Relaxed structures from a DFT study of S on N's site at the inversion domain boundary of the type IDB* on (10-10) in AlN (P63mc)

They can include metastable forms and reference structures, such as a clean host or a free molecule. Learned potentials proposed many of the starting structures, and made any amorphous part.

A guest at one site (Al168N167S, charge +1), relaxed in r2SCAN:
336
Lattice="9.3213 0 0 0 9.9579 0 0 0 37.7299" pbc="T T T"
N 6.213 3.029 0.848
Al -0.001 4.925 0.839
Al 3.106 4.925 0.839
Al 6.213 4.926 0.834
N 3.107 8.005 0.848
N 6.213 8.006 0.841
N 9.32 8.005 0.848
Al 0.001 9.905 0.83
Al 3.105 9.905 0.83
Al 6.213 9.905 0.812
N 0.001 3.026 0.854
N 3.105 3.026 0.854
N 1.553 0.533 1.743
N 4.667 0.54 1.72
N 7.76 0.54 1.72
Al 1.553 2.432 1.737
Al 4.661 2.439 1.731
Al 7.766 2.439 1.731
N 1.553 5.511 1.749
N 4.662 5.512 1.746
N 7.765 5.512 1.746
Al 1.553 7.411 1.726
Al 4.663 7.41 1.722
Al 7.764 7.41 1.722
N 4.661 3.019 3.543
N 7.766 3.019 3.543
Al 1.553 4.909 3.528
Al 4.668 4.917 3.528
Al 7.759 4.917 3.528
N 1.553 7.999 3.536
N 4.665 8.003 3.528
N 7.762 8.003 3.528
Al 1.553 9.897 3.521
Al 4.684 9.903 3.481
Al 7.743 9.903 3.481
N 1.553 3.008 3.552
N 3.136 0.531 4.396
N 6.214 0.528 4.436
N 9.291 0.531 4.396
Al 3.11 2.44 4.438
Al 6.214 2.433 4.429
Al 9.317 2.44 4.438
N 3.109 5.501 4.425
N 6.213 5.511 4.447
N 9.318 5.501 4.425
Al 3.112 7.381 4.386
Al 6.214 7.408 4.42
Al 9.315 7.381 4.386
Al 3.356 9.79 6.087
Al 9.071 9.79 6.087
N 6.214 3.031 6.234
N 3.124 3.076 6.239
N 9.303 3.076 6.239
Al 6.214 4.918 6.245
Al 3.14 4.965 6.226
Al 9.287 4.964 6.226
N 3.138 7.948 6.201
N 9.29 7.948 6.201
N 6.214 8.021 6.225
Al 6.214 9.911 6.242
S 1.553 0.472 7.133
N 4.691 0.539 7.122
N 7.736 0.539 7.122
Al 4.662 2.47 7.116
Al 7.765 2.47 7.116
N 1.553 5.461 7.129
N 4.676 5.508 7.132
N 7.752 5.508 7.132
Al 1.553 7.425 7.097
Al 4.684 7.406 7.115
Al 7.743 7.406 7.115
Al 1.553 2.797 7.183
Al 4.662 0.649 9.02
Al 7.765 0.649 9.02
N 4.655 2.567 8.996
N 7.773 2.567 8.996
Al 1.553 5.635 9.028
Al 4.667 5.634 9.019
Al 7.761 5.634 9.019
N 1.553 7.548 8.977
N 4.659 7.559 8.988
N 7.768 7.559 8.988
N 1.553 2.645 9.057
Al 1.553 0.771 9.312
N 3.129 0.078 9.939
N 6.214 0.069 9.884
N 9.298 0.078 9.939
Al 3.139 3.19 9.911
Al 6.214 3.15 9.873
Al 9.288 3.19 9.911
N 6.214 5.042 9.882
N 3.115 5.066 9.888
N 9.312 5.066 9.888
Al 0.002 8.134 9.872
Al 3.104 8.134 9.872
Al 6.214 8.137 9.872
Al 3.133 0.669 11.745
Al 6.214 0.667 11.695
Al 9.294 0.669 11.745
N 3.112 2.567 11.686
N 6.214 2.565 11.669
N 9.316 2.567 11.686
Al 6.214 5.646 11.687
Al 3.109 5.657 11.697
Al 9.319 5.657 11.697
N 6.214 7.543 11.664
N 0 7.552 11.668
N 3.106 7.552 11.668
N 1.553 0.081 12.581
N 4.676 0.07 12.594
N 7.751 0.07 12.594
Al 1.553 3.159 12.588
Al 4.668 3.157 12.589
Al 7.76 3.157 12.589
N 1.553 5.058 12.569
N 4.662 5.056 12.571
N 7.766 5.056 12.571
Al 1.553 8.135 12.579
Al 4.664 8.128 12.58
Al 7.763 8.128 12.58
Al 1.553 0.665 14.39
Al 4.667 0.662 14.393
Al 7.761 0.662 14.393
N 1.553 2.563 14.368
N 4.663 2.562 14.369
N 7.765 2.562 14.369
Al 1.553 5.643 14.377
Al 4.661 5.642 14.378
Al 7.766 5.642 14.378
N 1.553 7.542 14.362
N 4.661 7.539 14.363
N 7.767 7.539 14.363
N 3.108 0.071 15.264
N 6.214 0.068 15.275
N 9.32 0.071 15.264
Al 3.108 3.152 15.273
Al 6.214 3.152 15.277
Al 9.32 3.152 15.273
N 6.214 5.05 15.261
N 0 5.05 15.259
N 3.107 5.05 15.259
Al 3.107 8.129 15.27
Al 6.214 8.127 15.272
Al 9.32 8.129 15.27
Al -0.001 0.658 17.067
Al 3.107 0.658 17.067
Al 6.214 0.658 17.072
N -0.001 2.557 17.055
N 3.107 2.557 17.055
N 6.214 2.557 17.057
Al 0 5.637 17.062
Al 3.107 5.637 17.062
Al 6.214 5.637 17.064
N 0 7.536 17.052
N 3.107 7.536 17.052
N 6.214 7.535 17.054
N 1.553 0.066 17.949
N 1.553 5.046 17.947
N 4.66 5.046 17.948
N 7.768 5.046 17.948
N 4.659 0.066 17.952
N 7.768 0.066 17.952
Al 1.553 3.147 17.957
Al 4.66 3.147 17.959
Al 7.768 3.147 17.959
Al 1.553 8.125 17.956
Al 4.66 8.125 17.957
Al 7.768 8.125 17.957
Al 1.553 0.654 19.749
N 1.553 2.554 19.741
N 4.66 2.554 19.742
N 7.768 2.554 19.742
Al 1.553 5.633 19.747
Al 4.66 5.633 19.748
Al 7.768 5.633 19.748
N 1.553 7.533 19.74
N 4.66 7.532 19.741
N 7.768 7.532 19.741
Al 4.66 0.654 19.751
Al 7.768 0.655 19.751
N 0 0.063 20.636
N 3.106 0.063 20.636
N 6.214 0.063 20.636
Al 0 3.144 20.641
Al 3.107 3.144 20.641
Al 6.214 3.144 20.641
N 0 5.043 20.635
N 3.107 5.043 20.635
N 6.214 5.043 20.635
Al 0 8.122 20.64
Al 3.107 8.122 20.64
Al 6.214 8.122 20.64
Al 0 0.651 22.434
Al 3.107 0.651 22.434
Al 6.214 0.651 22.434
N 0 2.552 22.428
N 3.107 2.552 22.428
N 6.214 2.552 22.428
Al 0 5.63 22.433
Al 3.107 5.63 22.433
Al 6.214 5.63 22.433
N 0 7.53 22.428
N 3.107 7.53 22.428
N 6.214 7.53 22.428
N 1.553 0.062 23.322
N 4.66 0.062 23.322
N 7.767 0.062 23.322
Al 1.553 3.144 23.32
Al 4.66 3.144 23.32
Al 7.767 3.144 23.32
N 1.553 5.041 23.322
N 4.66 5.041 23.321
N 7.767 5.041 23.321
Al 1.553 8.123 23.32
Al 4.66 8.123 23.32
Al 7.767 8.123 23.32
Al 1.553 0.654 25.122
Al 4.66 0.654 25.122
Al 7.767 0.654 25.122
N 1.553 2.543 25.112
N 4.66 2.543 25.112
N 7.767 2.543 25.112
Al 1.553 5.633 25.122
Al 4.66 5.633 25.122
Al 7.767 5.633 25.122
N 1.553 7.522 25.111
N 4.66 7.522 25.111
N 7.767 7.522 25.111
N 0 0.07 25.982
N 3.107 0.07 25.982
N 6.214 0.07 25.982
Al 0 3.129 25.978
Al 3.107 3.129 25.978
Al 6.214 3.129 25.978
N 0 5.049 25.982
N 3.107 5.049 25.982
N 6.214 5.049 25.982
Al 0 8.108 25.977
Al 3.107 8.108 25.977
Al 6.214 8.108 25.977
N -0.001 3.031 27.857
N 3.107 3.031 27.857
N 6.214 3.031 27.857
Al -0.001 4.951 27.86
Al 3.107 4.951 27.86
Al 6.214 4.951 27.86
N -0.001 8.01 27.856
N 3.107 8.01 27.856
N 6.214 8.01 27.856
Al -0.001 9.93 27.859
Al 3.107 9.93 27.859
Al 6.214 9.93 27.859
N 1.553 0.558 28.727
N 4.66 0.558 28.727
N 7.767 0.558 28.727
Al 1.553 2.447 28.715
Al 4.66 2.447 28.715
Al 7.767 2.447 28.715
N 1.553 5.537 28.727
N 4.66 5.537 28.728
N 7.767 5.537 28.728
Al 1.553 7.426 28.714
Al 4.66 7.426 28.715
Al 7.767 7.426 28.715
N 1.553 3.039 30.517
N 4.66 3.039 30.518
N 7.767 3.039 30.518
Al 1.553 4.935 30.517
Al 4.66 4.935 30.518
Al 7.767 4.935 30.518
N 1.553 8.018 30.517
N 4.66 8.018 30.517
N 7.767 8.018 30.517
Al 1.553 9.914 30.516
Al 4.66 9.914 30.517
Al 7.767 9.914 30.517
N 0 0.549 31.409
N 3.106 0.549 31.409
N 6.214 0.549 31.41
Al 0 2.449 31.404
Al 3.106 2.449 31.404
Al 6.214 2.449 31.404
N 0 5.528 31.411
N 3.106 5.528 31.411
N 6.214 5.528 31.411
Al 0 7.428 31.403
Al 3.106 7.428 31.403
Al 6.214 7.428 31.403
N 0 3.036 33.204
N 3.106 3.036 33.204
N 6.214 3.036 33.205
Al 0 4.935 33.197
Al 3.106 4.935 33.197
Al 6.214 4.935 33.197
N 0 8.015 33.203
N 3.106 8.015 33.203
N 6.214 8.015 33.204
Al 0 9.914 33.194
Al 3.106 9.914 33.194
Al 6.214 9.914 33.195
N 1.553 0.546 34.096
N 4.659 0.546 34.094
N 7.768 0.546 34.094
Al 1.553 2.445 34.09
Al 4.659 2.445 34.089
Al 7.768 2.445 34.089
N 1.553 5.524 34.099
N 4.66 5.524 34.098
N 7.767 5.524 34.098
Al 1.553 7.423 34.088
Al 4.659 7.423 34.087
Al 7.768 7.423 34.087
N 1.553 3.032 35.893
N 4.659 3.032 35.892
N 7.768 3.032 35.892
Al 1.553 4.931 35.882
Al 4.659 4.931 35.881
Al 7.768 4.931 35.881
N 1.553 8.011 35.891
N 4.659 8.011 35.889
N 7.768 8.011 35.889
Al 1.553 9.91 35.877
Al 4.658 9.91 35.874
Al 7.769 9.91 35.874
N 0 0.541 36.782
N 3.105 0.541 36.782
N 6.213 0.543 36.771
Al 0 2.44 36.776
Al 3.106 2.44 36.776
Al 6.213 2.442 36.772
N -0.001 5.519 36.788
N 3.106 5.519 36.788
N 6.213 5.52 36.784
Al -0.001 7.418 36.772
Al 3.106 7.418 36.772
Al 6.213 7.417 36.768

A guest at one site (Al168N167S, charge +1), relaxed in r2SCAN:
336
Lattice="9.3213 0 0 0 9.9579 0 0 0 37.7299" pbc="T T T"
N -0.001 3.044 0.84
N 3.121 3.05 0.829
N 6.199 3.05 0.829
Al -0.001 4.947 0.833
Al 3.112 4.949 0.833
Al 6.208 4.949 0.833
N 3.11 8.024 0.846
N 6.21 8.024 0.846
Al -0.001 9.923 0.836
Al 3.112 9.922 0.833
Al 6.209 9.922 0.833
N -0.001 8.024 0.852
N 1.556 0.559 1.742
N 7.764 0.559 1.742
Al 1.576 2.458 1.685
Al 4.66 2.455 1.73
Al 7.744 2.458 1.685
N 1.555 5.533 1.739
N 7.765 5.533 1.739
Al 1.558 7.431 1.725
Al 4.66 7.434 1.737
Al 7.762 7.431 1.725
N 4.66 0.555 1.75
N 4.66 5.534 1.751
N 1.573 3.045 3.492
N 4.66 3.042 3.539
N 7.748 3.045 3.492
Al 4.66 4.942 3.536
Al 1.554 4.959 3.525
Al 7.766 4.959 3.525
N 1.573 8.025 3.53
N 4.66 8.021 3.544
N 7.747 8.025 3.53
Al 1.581 9.906 3.519
Al 4.66 9.923 3.536
Al 7.739 9.906 3.519
Al -0.001 2.345 4.151
N -0.001 0.504 4.42
Al 3.11 2.453 4.424
Al 6.21 2.453 4.424
N 3.104 5.522 4.446
N 6.217 5.522 4.446
N -0.001 5.6 4.4
Al 3.113 7.422 4.432
Al 6.207 7.422 4.432
Al -0.001 7.491 4.388
N 3.107 0.558 4.45
N 6.213 0.558 4.45
S -0.001 3.106 6.242
N 3.135 3.056 6.238
N 6.185 3.056 6.238
Al -0.001 5.349 6.237
N -0.001 8.006 6.239
N 3.127 8.031 6.23
N 6.193 8.031 6.23
Al 3.133 9.901 6.239
Al 6.187 9.901 6.239
Al 3.106 4.959 6.251
Al 6.214 4.959 6.251
Al -0.001 9.917 6.253
N 4.66 0.556 7.129
Al 4.66 2.473 7.126
N 4.66 5.517 7.123
N 1.586 5.605 7.128
N 7.734 5.605 7.128
Al 4.66 7.431 7.122
Al 1.59 7.517 7.149
Al 7.73 7.517 7.149
N 1.577 0.481 7.155
N 7.744 0.481 7.155
Al 1.785 2.349 7.25
Al 7.535 2.349 7.25
Al 4.66 0.635 9.025
N 4.66 2.561 9.005
Al 1.558 5.645 9.017
Al 4.66 5.612 9.012
Al 7.763 5.645 9.017
N 4.66 7.532 9
N 1.556 7.569 9.022
N 7.764 7.569 9.022
Al 1.555 0.576 9.068
Al 7.765 0.576 9.068
N 1.58 2.509 9.06
N 7.74 2.509 9.06
N -0.001 0.036 9.913
N 3.124 0.041 9.902
N 6.197 0.041 9.902
Al -0.001 3.129 9.883
Al 3.12 3.141 9.917
Al 6.2 3.141 9.917
N -0.001 5.026 9.859
N 3.103 5.03 9.878
N 6.217 5.03 9.878
Al -0.001 8.112 9.909
Al 3.122 8.114 9.898
Al 6.199 8.114 9.898
Al 3.113 0.645 11.706
Al 6.208 0.645 11.706
Al -0.001 0.651 11.712
N -0.001 2.547 11.676
N 3.114 2.543 11.692
N 6.206 2.543 11.692
Al -0.001 5.616 11.686
Al 3.107 5.625 11.693
Al 6.213 5.625 11.693
N -0.001 7.512 11.684
N 3.109 7.519 11.681
N 6.211 7.519 11.681
N 4.66 0.05 12.585
N 1.555 0.052 12.577
N 7.766 0.052 12.577
Al 1.553 3.131 12.586
Al 4.66 3.133 12.6
Al 7.767 3.131 12.586
N 1.553 5.03 12.567
N 4.66 5.032 12.572
N 7.767 5.03 12.567
Al 1.554 8.107 12.585
Al 4.66 8.108 12.591
Al 7.766 8.107 12.585
Al 1.554 0.642 14.382
Al 4.66 0.642 14.386
Al 7.766 0.642 14.382
N 1.553 2.541 14.368
N 4.66 2.541 14.377
N 7.768 2.541 14.368
Al 1.553 5.621 14.375
Al 4.66 5.622 14.378
Al 7.768 5.621 14.375
N 1.553 7.52 14.367
N 4.66 7.519 14.371
N 7.767 7.52 14.367
N -0.001 0.051 15.262
N 3.106 0.051 15.265
N 6.214 0.051 15.265
Al -0.001 3.131 15.272
Al 3.105 3.132 15.275
Al 6.215 3.132 15.275
N -0.001 5.03 15.258
N 3.106 5.031 15.259
N 6.215 5.031 15.259
Al -0.001 8.11 15.271
Al 3.106 8.11 15.273
Al 6.214 8.11 15.273
Al -0.001 0.642 17.063
Al 3.106 0.642 17.065
Al 6.214 0.642 17.065
N -0.001 2.541 17.054
N 3.106 2.542 17.056
N 6.214 2.541 17.056
Al -0.001 5.621 17.06
Al 3.106 5.621 17.061
Al 6.214 5.621 17.061
N -0.001 7.52 17.054
N 3.106 7.52 17.055
N 6.214 7.52 17.055
N 1.552 0.052 17.949
N 4.66 0.052 17.949
N 7.768 0.052 17.949
N 1.553 5.031 17.947
N 4.66 5.031 17.946
N 7.768 5.031 17.947
Al 1.552 3.133 17.956
Al 4.66 3.132 17.956
Al 7.768 3.133 17.956
Al 1.553 8.111 17.956
Al 4.66 8.111 17.956
Al 7.768 8.111 17.956
Al 1.553 0.644 19.747
Al 4.66 0.644 19.747
Al 7.767 0.644 19.747
N 1.553 2.543 19.742
N 4.66 2.543 19.741
N 7.767 2.543 19.742
Al 1.553 5.623 19.745
Al 4.66 5.623 19.745
Al 7.767 5.623 19.745
N 1.553 7.522 19.741
N 4.66 7.522 19.741
N 7.767 7.522 19.741
N -0.001 0.054 20.635
N 3.106 0.054 20.634
N 6.214 0.054 20.634
Al -0.001 3.135 20.639
Al 3.106 3.135 20.639
Al 6.214 3.135 20.639
N -0.001 5.033 20.634
N 3.107 5.034 20.633
N 6.214 5.034 20.633
Al -0.001 8.113 20.639
Al 3.106 8.113 20.638
Al 6.214 8.114 20.638
Al -0.001 0.646 22.431
Al 3.107 0.646 22.431
Al 6.214 0.645 22.431
N -0.001 2.546 22.428
N 3.107 2.546 22.427
N 6.214 2.546 22.427
Al -0.001 5.625 22.43
Al 3.107 5.624 22.43
Al 6.214 5.624 22.43
N -0.001 7.525 22.427
N 3.107 7.525 22.427
N 6.214 7.525 22.427
N 1.553 0.058 23.32
N 4.66 0.058 23.32
N 7.767 0.058 23.32
Al 1.553 3.14 23.317
Al 4.66 3.14 23.317
Al 7.767 3.14 23.317
N 1.553 5.037 23.32
N 4.66 5.037 23.32
N 7.767 5.037 23.32
Al 1.553 8.119 23.317
Al 4.66 8.119 23.317
Al 7.767 8.119 23.317
Al 1.553 0.653 25.119
Al 4.66 0.653 25.119
Al 7.767 0.653 25.119
N 1.553 2.542 25.111
N 4.66 2.542 25.111
N 7.767 2.542 25.111
Al 1.553 5.632 25.119
Al 4.66 5.632 25.119
Al 7.767 5.632 25.119
N 1.553 7.521 25.111
N 4.66 7.521 25.111
N 7.767 7.521 25.111
N -0.001 0.071 25.98
N 3.107 0.071 25.98
N 6.214 0.071 25.98
Al -0.001 3.13 25.974
Al 3.107 3.13 25.975
Al 6.214 3.13 25.975
N -0.001 5.05 25.98
N 3.107 5.05 25.98
N 6.214 5.05 25.98
Al -0.001 8.109 25.975
Al 3.107 8.109 25.975
Al 6.214 8.109 25.975
N -0.001 3.035 27.855
N 3.106 3.035 27.855
N 6.214 3.035 27.855
Al -0.001 4.955 27.856
Al 3.106 4.955 27.856
Al 6.214 4.955 27.856
N -0.001 8.014 27.855
N 3.106 8.014 27.856
N 6.214 8.014 27.856
Al -0.001 9.933 27.856
Al 3.106 9.933 27.856
Al 6.214 9.933 27.856
N 1.553 0.563 28.725
N 4.66 0.563 28.725
N 7.767 0.563 28.725
Al 1.553 2.452 28.711
Al 4.66 2.452 28.711
Al 7.767 2.452 28.711
N 1.553 5.542 28.724
N 4.66 5.542 28.724
N 7.767 5.542 28.724
Al 1.553 7.431 28.712
Al 4.66 7.431 28.712
Al 7.767 7.431 28.712
N 1.553 3.046 30.514
N 4.66 3.046 30.514
N 7.768 3.046 30.514
Al 1.553 4.943 30.514
Al 4.66 4.943 30.514
Al 7.767 4.943 30.514
N 1.553 8.025 30.516
N 4.66 8.025 30.516
N 7.767 8.025 30.516
Al 1.553 9.921 30.514
Al 4.66 9.921 30.514
Al 7.767 9.921 30.514
N -0.001 0.557 31.409
N 3.106 0.557 31.408
N 6.214 0.557 31.408
Al -0.001 2.458 31.4
Al 3.106 2.458 31.399
Al 6.214 2.458 31.398
N -0.001 5.536 31.409
N 3.106 5.537 31.408
N 6.214 5.537 31.408
Al -0.001 7.437 31.401
Al 3.106 7.437 31.401
Al 6.214 7.437 31.401
N -0.001 3.047 33.201
N 3.106 3.048 33.198
N 6.215 3.048 33.198
Al -0.001 4.946 33.194
Al 3.106 4.947 33.192
Al 6.214 4.946 33.192
N -0.001 8.026 33.203
N 3.106 8.026 33.202
N 6.214 8.026 33.202
Al -0.001 9.925 33.194
Al 3.106 9.925 33.193
Al 6.214 9.925 33.193
N 1.553 0.558 34.096
N 4.66 0.558 34.094
N 7.767 0.558 34.096
Al 1.553 2.457 34.083
Al 4.66 2.457 34.078
Al 7.767 2.457 34.083
N 1.553 5.537 34.096
N 4.66 5.538 34.093
N 7.767 5.537 34.096
Al 1.553 7.436 34.087
Al 4.66 7.436 34.085
Al 7.767 7.436 34.087
N 1.554 3.047 35.886
N 4.66 3.049 35.877
N 7.766 3.047 35.886
Al 1.554 4.947 35.877
Al 4.66 4.948 35.874
Al 7.766 4.947 35.877
N 1.553 8.026 35.891
N 4.66 8.026 35.887
N 7.767 8.026 35.891
Al 1.553 9.924 35.878
Al 4.66 9.924 35.875
Al 7.767 9.924 35.878
N -0.001 0.557 36.785
N 3.108 0.557 36.783
N 6.212 0.557 36.783
Al -0.001 2.455 36.762
Al 3.112 2.457 36.759
Al 6.208 2.457 36.759
N -0.001 5.536 36.783
N 3.108 5.538 36.782
N 6.212 5.538 36.782
Al -0.001 7.436 36.773
Al 3.108 7.436 36.771
Al 6.212 7.436 36.771

A guest at one site (Al168N167S, charge +1), relaxed in r2SCAN:
336
Lattice="9.3213 0 0 0 9.9579 0 0 0 37.7299" pbc="T T T"
N 3.111 3.032 0.847
N 6.21 3.032 0.847
Al 0 4.924 0.836
Al 3.114 4.93 0.834
Al 6.206 4.93 0.834
N 3.111 8.015 0.845
N 6.21 8.015 0.845
Al 0 9.912 0.831
Al 3.128 9.913 0.796
Al 6.192 9.913 0.796
N 0 3.023 0.858
N 0 8.015 0.851
N 1.581 0.543 1.712
N 4.66 0.539 1.746
N 7.74 0.543 1.712
Al 4.66 2.446 1.74
Al 1.561 2.455 1.741
Al 7.76 2.455 1.741
N 1.556 5.522 1.732
N 7.765 5.522 1.732
Al 1.556 7.402 1.71
Al 4.66 7.419 1.74
Al 7.764 7.402 1.71
N 4.66 5.521 1.756
Al 1.776 9.807 3.41
Al 7.544 9.807 3.41
N 4.66 3.027 3.546
N 1.584 3.096 3.53
N 7.736 3.096 3.53
Al 4.66 4.925 3.546
Al 1.591 4.989 3.527
Al 7.729 4.989 3.527
N 1.575 7.958 3.534
N 4.66 8.017 3.545
N 7.746 7.958 3.534
Al 4.66 9.918 3.543
Al 3.108 2.453 4.444
Al 6.213 2.453 4.444
N 3.134 0.545 4.451
N 6.187 0.545 4.451
S 0 0.585 4.483
Al 0 2.839 4.452
N 0 5.491 4.458
N 3.124 5.521 4.464
N 6.197 5.521 4.464
Al 0 7.415 4.451
Al 3.131 7.4 4.459
Al 6.19 7.4 4.459
N 3.103 3.029 6.244
N 6.218 3.029 6.244
N 3.108 8.022 6.242
N 6.213 8.022 6.242
N 0 3.1 6.292
Al 3.114 4.921 6.268
Al 6.206 4.921 6.268
Al 0 4.982 6.315
N 0 7.965 6.282
Al 3.111 9.91 6.271
Al 6.21 9.91 6.271
Al 0 9.796 6.584
N 4.66 0.534 7.13
Al 1.554 2.469 7.145
Al 4.66 2.453 7.128
Al 7.767 2.469 7.145
N 1.574 5.513 7.144
N 4.66 5.515 7.13
N 7.747 5.513 7.144
Al 1.584 7.409 7.144
Al 4.66 7.438 7.131
Al 7.737 7.409 7.144
N 1.579 0.535 7.186
N 7.742 0.535 7.186
Al 4.66 0.643 9.025
N 1.555 2.576 9.016
N 4.66 2.564 9
N 7.765 2.576 9.016
Al 1.559 5.619 9.037
Al 4.66 5.623 9.022
Al 7.762 5.619 9.037
N 1.556 7.543 9.008
N 4.66 7.545 9
N 7.765 7.543 9.009
Al 1.573 0.665 9.07
Al 7.748 0.665 9.07
N 0 0.06 9.882
N 3.117 0.058 9.899
N 6.203 0.058 9.899
Al 0 3.155 9.89
Al 3.114 3.152 9.887
Al 6.207 3.152 9.887
N 0 5.042 9.885
N 3.112 5.039 9.887
N 6.208 5.039 9.887
Al 0 8.123 9.886
Al 3.11 8.126 9.886
Al 6.21 8.126 9.886
Al 0 0.657 11.698
Al 3.113 0.658 11.702
Al 6.208 0.658 11.702
N 0 2.554 11.674
N 3.109 2.555 11.674
N 6.212 2.555 11.674
Al 0 5.638 11.694
Al 3.109 5.637 11.694
Al 6.212 5.637 11.694
N 0 7.535 11.673
N 3.108 7.533 11.674
N 6.212 7.533 11.674
N 1.554 0.064 12.571
N 4.66 0.062 12.58
N 7.766 0.064 12.571
Al 1.554 3.143 12.578
Al 4.66 3.144 12.582
Al 7.766 3.143 12.578
N 1.553 5.043 12.568
N 4.66 5.043 12.572
N 7.767 5.043 12.568
Al 1.554 8.121 12.578
Al 4.66 8.12 12.581
Al 7.766 8.121 12.578
Al 1.553 0.653 14.375
Al 4.66 0.653 14.379
Al 7.767 0.653 14.375
N 1.553 2.552 14.362
N 4.66 2.552 14.364
N 7.767 2.552 14.362
Al 1.553 5.632 14.372
Al 4.66 5.632 14.375
Al 7.767 5.632 14.372
N 1.553 7.531 14.362
N 4.66 7.53 14.364
N 7.767 7.531 14.362
N 0 0.062 15.257
N 3.106 0.062 15.259
N 6.215 0.062 15.259
Al 0 3.142 15.265
Al 3.106 3.142 15.266
Al 6.214 3.142 15.266
N 0 5.041 15.256
N 3.106 5.041 15.257
N 6.214 5.041 15.257
Al 0 8.12 15.265
Al 3.106 8.12 15.266
Al 6.214 8.12 15.266
N 0 2.551 17.049
N 0 7.53 17.049
Al 0 0.652 17.057
Al 3.106 0.652 17.058
Al 6.214 0.652 17.058
N 3.106 2.551 17.05
N 6.214 2.551 17.05
Al 0 5.631 17.056
Al 3.106 5.631 17.057
Al 6.214 5.631 17.057
N 3.106 7.53 17.05
N 6.214 7.53 17.05
N 1.553 0.061 17.945
N 4.66 0.061 17.944
N 7.768 0.061 17.945
Al 1.553 3.141 17.95
Al 7.768 3.141 17.95
N 1.553 5.04 17.944
N 4.66 5.04 17.944
N 7.768 5.04 17.944
Al 1.553 8.12 17.95
Al 4.66 8.12 17.95
Al 7.768 8.12 17.95
Al 4.66 3.141 17.95
Al 1.553 0.651 19.741
Al 4.66 0.651 19.741
Al 7.767 0.651 19.741
N 1.553 2.551 19.737
N 4.66 2.551 19.737
N 7.767 2.551 19.737
Al 1.553 5.63 19.741
Al 4.66 5.63 19.741
Al 7.767 5.63 19.741
N 1.553 7.529 19.737
N 4.66 7.529 19.737
N 7.767 7.529 19.737
N -0.001 0.061 20.631
N 3.107 0.061 20.631
N 6.214 0.061 20.631
Al -0.001 3.141 20.633
Al 3.107 3.141 20.633
Al 6.214 3.141 20.633
N -0.001 5.04 20.631
N 3.107 5.04 20.631
N 6.214 5.04 20.631
Al -0.001 8.12 20.633
Al 3.107 8.12 20.633
Al 6.214 8.12 20.633
Al -0.001 0.651 22.426
Al 3.107 0.651 22.426
Al 6.214 0.651 22.426
N -0.001 2.551 22.424
N 3.107 2.551 22.424
N 6.214 2.551 22.424
Al -0.001 5.63 22.426
Al 3.107 5.63 22.426
Al 6.214 5.63 22.426
N -0.001 7.53 22.424
N 3.107 7.53 22.424
N 6.214 7.53 22.424
N 1.553 0.063 23.317
N 4.66 0.063 23.317
N 7.767 0.063 23.317
Al 1.553 3.145 23.312
Al 4.66 3.145 23.312
Al 7.767 3.145 23.312
N 1.553 5.041 23.317
N 4.66 5.042 23.317
N 7.767 5.041 23.317
Al 1.553 8.124 23.312
Al 4.66 8.124 23.312
Al 7.767 8.124 23.312
Al 1.553 0.657 25.115
Al 4.66 0.657 25.115
Al 7.767 0.657 25.115
N 1.553 2.546 25.108
N 4.66 2.546 25.108
N 7.767 2.546 25.108
Al 1.553 5.636 25.115
Al 4.66 5.636 25.115
Al 7.767 5.636 25.115
N 1.553 7.525 25.108
N 4.66 7.525 25.108
N 7.767 7.525 25.108
N -0.001 0.073 25.977
N 3.107 0.074 25.978
N 6.214 0.074 25.978
Al -0.001 3.133 25.971
Al 3.107 3.133 25.971
Al 6.214 3.133 25.971
N -0.001 5.053 25.978
N 3.107 5.053 25.978
N 6.214 5.053 25.978
Al -0.001 8.111 25.97
Al 3.107 8.111 25.97
Al 6.214 8.111 25.97
N -0.001 3.036 27.853
N 3.107 3.036 27.853
N 6.214 3.036 27.853
Al 0 4.955 27.853
Al 3.107 4.955 27.853
Al 6.214 4.955 27.853
N -0.001 8.015 27.852
N 3.107 8.015 27.853
N 6.214 8.015 27.853
Al 0 9.934 27.852
Al 3.107 9.934 27.852
Al 6.214 9.934 27.852
N 1.553 0.563 28.722
N 4.66 0.563 28.723
N 7.768 0.563 28.722
Al 1.553 2.452 28.708
Al 4.66 2.452 28.708
Al 7.767 2.452 28.708
N 1.553 5.541 28.724
N 4.66 5.541 28.724
N 7.767 5.541 28.724
Al 1.553 7.43 28.708
Al 4.66 7.43 28.708
Al 7.767 7.43 28.708
N 1.553 3.044 30.514
N 4.66 3.044 30.514
N 7.768 3.044 30.514
Al 1.553 4.94 30.511
Al 4.66 4.94 30.511
Al 7.768 4.94 30.511
N 1.553 8.022 30.514
N 4.66 8.023 30.514
N 7.768 8.022 30.514
Al 1.552 9.919 30.509
Al 4.66 9.919 30.509
Al 7.768 9.919 30.509
N 0 0.554 31.406
N 3.106 0.554 31.404
N 6.215 0.554 31.404
Al 0 2.454 31.398
Al 3.106 2.454 31.397
Al 6.214 2.454 31.397
N 0 5.532 31.409
N 3.106 5.533 31.408
N 6.214 5.533 31.408
Al 0 7.433 31.398
Al 3.106 7.433 31.397
Al 6.214 7.433 31.397
N 0 3.041 33.202
N 3.105 3.041 33.201
N 6.215 3.041 33.201
Al 0 4.94 33.192
Al 3.106 4.94 33.191
Al 6.215 4.94 33.191
N 0 8.02 33.202
N 3.106 8.02 33.2
N 6.215 8.02 33.2
Al 0 9.919 33.188
Al 3.105 9.919 33.186
Al 6.216 9.919 33.186
N 1.552 0.551 34.092
N 4.66 0.552 34.082
N 7.768 0.551 34.092
Al 1.552 2.45 34.085
Al 4.66 2.451 34.081
Al 7.768 2.45 34.085
N 1.553 5.529 34.098
N 4.66 5.53 34.094
N 7.767 5.529 34.098
Al 1.553 7.428 34.084
Al 4.66 7.428 34.08
Al 7.767 7.428 34.084
N 1.552 3.037 35.892
N 4.66 3.04 35.885
N 7.769 3.037 35.892
Al 1.553 4.936 35.878
Al 4.66 4.937 35.873
Al 7.767 4.936 35.878
N 1.553 8.016 35.89
N 4.66 8.016 35.884
N 7.767 8.016 35.89
Al 1.552 9.916 35.871
Al 4.66 9.915 35.855
Al 7.769 9.916 35.871
N 0 0.545 36.784
N 3.113 0.55 36.762
N 6.207 0.55 36.762
Al 0 2.444 36.775
Al 3.109 2.45 36.768
Al 6.212 2.45 36.768
N 0 5.524 36.788
N 3.109 5.525 36.785
N 6.212 5.525 36.785
Al 0 7.424 36.77
Al 3.109 7.422 36.767
Al 6.211 7.422 36.767
